Relaxed surfaces of AgCuHgSnS4 (I-4)

Miller indices refer to the conventional cell with roughly a = 5.8 Å, c = 11.2 Å. A slab's termination, or an adsorbate's site, needn't be the most stable one. Unless it was free, the lattice is the bulk crystal's, which may come from another functional.

A (101) slab (6 Ag, 6 Cu, 6 Hg, 24 S and 6 Sn atoms), relaxed in r2SCAN with the first 22 atoms held:
48
Lattice="6.8914 0 0 -2.1151 10.4331 0 0 0 29.7021" pbc="T T F"
S 3.498 3.321 11.739
S -1.005 8.538 11.739
Hg 1.058 2.671 12.301
Hg 3.446 7.887 12.301
S -0.225 4.788 13.054
S 2.164 10.005 13.054
Cu 4.503 4.248 13.576
Cu 0 9.465 13.576
S 1.002 0.929 14.213
S 3.39 6.145 14.213
Sn 5.561 0.609 14.851
Sn 1.058 5.826 14.851
S 4.458 2.738 15.297
S -0.045 7.955 15.297
Ag 2.115 2.187 16.126
Ag 4.503 7.403 16.126
S 1.11 4.414 16.839
S 3.498 9.631 16.839
Hg 5.561 3.764 17.401
Hg 1.058 8.981 17.401
S 1.891 0.665 18.155
S 4.279 5.882 18.155
S 4.596 9.052 7.769
S 2.154 3.942 7.935
Hg 2.992 1.772 8.265
S 5.713 5.167 8.857
Cu 2.905 8.422 8.966
Cu 0.234 3.493 9.05
S 1.244 10.022 9.078
Sn -1.2 9.828 9.678
Sn 3.554 4.839 9.801
S -0.06 1.624 10.236
S 2.227 6.829 10.301
Ag -0.247 6.224 10.917
Ag 4.433 1.062 10.972
Cu 6.622 0.111 18.679
Cu 2.118 5.281 18.737
S 0.948 7.213 19.293
S 5.563 2.029 19.357
Sn 3.182 1.903 19.878
Sn 5.533 6.689 20.061
S 4.274 8.883 20.321
S 2.189 3.929 20.545
Ag -0.263 3.761 20.851
Ag 1.8 8.881 20.869
Hg -0.897 9.971 21.462
S 3.247 0.558 22.028
S 5.575 5.602 22.093

A (101) slab (6 Ag, 6 Cu, 6 Hg, 24 S and 6 Sn atoms), relaxed in r2SCAN with the first 20 atoms held:
48
Lattice="6.8914 0 0 2.1151 10.4331 0 0 0 28.9485" pbc="T T F"
Hg 5.561 2.546 11.547
Hg 3.173 7.762 11.547
S 3.12 2.959 12.301
S 7.623 8.176 12.301
Cu 2.115 0.968 12.822
Cu 6.618 6.185 12.822
S 6.843 1.365 13.46
S 4.455 6.582 13.46
Sn 3.173 4.607 14.098
Sn 7.676 9.824 14.098
S 7.732 5.164 14.544
S 5.344 10.381 14.544
Ag 6.618 3.03 15.373
Ag 4.23 8.246 15.373
S 4.275 3.725 16.086
S 1.887 8.941 16.086
Hg 3.173 1.452 16.648
Hg 7.676 6.669 16.648
S 0.732 1.866 17.401
S 5.235 7.082 17.401
S 5.636 3.912 7.322
S 3.248 9.128 7.323
S 2.248 2.365 8.245
S 6.75 7.582 8.244
Cu 4.453 2.413 8.322
Cu 2.064 7.63 8.322
Sn 1.062 0.404 8.958
Sn 5.565 5.621 8.957
S 5.564 0.905 9.567
S 3.176 6.121 9.567
Ag 2.013 3.916 10.153
Ag 6.516 9.133 10.153
S 6.662 4.793 11.022
S 4.274 10.009 11.023
Cu 4.299 5.051 17.981
Cu 8.755 10.278 17.956
S 2.095 5.51 18.534
S 4.443 0.239 18.575
Sn 7.557 3.626 19.122
Sn 5.411 8.591 19.296
S 2.943 9.014 19.598
S 5.367 4.243 19.81
Ag 3.95 2.232 19.952
Ag 8.191 6.916 20.443
Hg 1.224 0.619 20.665
S 1.792 2.821 21.205
S 6.246 7.988 21.391
Hg 3.471 6.047 22.055

A (001) slab (6 Ag, 6 Cu, 6 Hg, 24 S and 6 Sn atoms), relaxed in r2SCAN with the first 28 atoms held:
48
Lattice="8.1137 0 0 0 8.1137 0 0 0 31.1124" pbc="T T F"
S 8.022 1.876 11.461
S 4.149 2.181 11.461
S 3.965 5.933 11.461
S 0.092 6.238 11.461
Cu 0 0 12.771
Ag 4.057 0 12.771
Ag 0 4.057 12.771
Cu 4.057 4.057 12.771
S 1.876 0.092 14.081
S 2.181 3.965 14.081
S 5.933 4.149 14.081
S 6.238 8.022 14.081
Sn 2.028 2.028 15.556
Hg 6.085 2.028 15.556
Hg 2.028 6.085 15.556
Sn 6.085 6.085 15.556
S 3.965 1.876 17.031
S 0.092 2.181 17.031
S 8.022 5.933 17.031
S 4.149 6.238 17.031
Ag 0 0 18.342
Cu 4.057 0 18.342
Cu 0 4.057 18.342
Ag 4.057 4.057 18.342
S 5.933 0.092 19.652
S 6.238 3.965 19.652
S 1.876 4.149 19.652
S 2.181 8.022 19.652
Ag 0 0 7.486
Cu 4.057 0 8.177
S 6.162 3.801 8.38
S 1.951 4.313 8.38
S 2.042 0.055 8.66
S 6.072 8.058 8.66
Sn 6.086 2.065 9.975
Hg 1.983 2.495 10.04
Hg 6.13 5.618 10.04
Sn 2.028 6.049 9.975
Sn 6.089 2.007 21.127
Sn 2.025 6.107 21.127
Hg 2.012 2.012 21.179
Hg 6.101 6.102 21.179
S 7.979 1.728 22.639
S 0.135 6.386 22.639
S 4.175 1.947 22.655
Cu 4.057 4.057 22.728
S 3.939 6.167 22.655
Ag 0 4.057 22.925

A (103) slab (4 Ag, 4 Cu, 4 Hg, 16 S and 4 Sn atoms), relaxed in r2SCAN with the first 12 atoms held:
32
Lattice="5.7372 0 0 -2.8686 10.2516 0 0 0 26.6441" pbc="T T F"
S 1.607 6.582 11.306
Cu 2.869 8.463 11.65
S 1.477 10.234 12.064
Hg 0 2.133 12.429
S 4.13 4.103 12.911
Ag 0 6.054 13.209
S -1.477 8.116 13.435
Sn 0 9.976 13.988
S 1.607 1.766 14.424
Cu 2.869 3.646 14.768
S 1.477 5.417 15.182
Hg 2.869 7.568 15.547
S 1.44 7.564 7.285
S 4.575 1.252 7.901
Sn 2.436 9.327 8.439
S 4.22 4.727 8.868
Cu -0.309 2.867 9.119
Hg 0.044 6.628 9.111
Ag 3.091 0.628 9.84
S -1.454 8.921 9.878
S 1.498 2.605 10.365
Sn 2.878 4.568 10.883
S 1.305 9.595 16.016
S 4.41 3.269 16.448
Ag 0.297 1.107 16.592
Sn 0.054 5.183 17.168
Cu -0.378 9.455 17.475
S -1.166 7.304 17.55
Hg 2.779 2.401 18.032
Ag 2.854 6.133 18.683
S 1.439 0.596 18.766
S 1.166 4.58 19.187

A (112) slab (4 Ag, 4 Cu, 4 Hg, 16 S and 4 Sn atoms), relaxed in r2SCAN with the first 16 atoms held:
32
Lattice="6.8914 0 0 0 8.1137 0 0 0 25.2298" pbc="T T F"
S 6.846 3.965 10.479
S 3.498 6.238 10.625
S 6.667 0.092 10.726
S 3.39 1.876 10.774
Cu 4.503 0 11.471
Sn 1.058 2.028 11.471
Ag 4.503 4.057 11.471
Hg 1.058 6.085 11.471
S 4.458 8.022 13.759
S 1.11 2.181 13.905
S 4.279 4.149 14.005
S 1.002 5.933 14.053
Ag 2.115 0 14.75
Hg 5.561 2.028 14.75
Cu 2.115 4.057 14.75
Sn 5.561 6.085 14.75
S 2.386 8.017 7.247
S 6.002 2.165 7.412
S 2.201 4.131 7.473
S 5.802 5.923 7.475
Hg 3.609 2.032 7.936
Cu 6.875 4.049 8.147
Ag 6.885 8.094 8.093
Sn 3.485 6.073 8.157
S 2.181 3.876 17.063
S 5.555 6.256 17.193
S 1.923 0.285 17.338
S 5.412 1.915 17.346
Cu 6.625 0.08 17.394
Ag 6.625 4.032 17.42
Hg 2.834 6.174 17.416
Sn 3.244 2.118 18.636
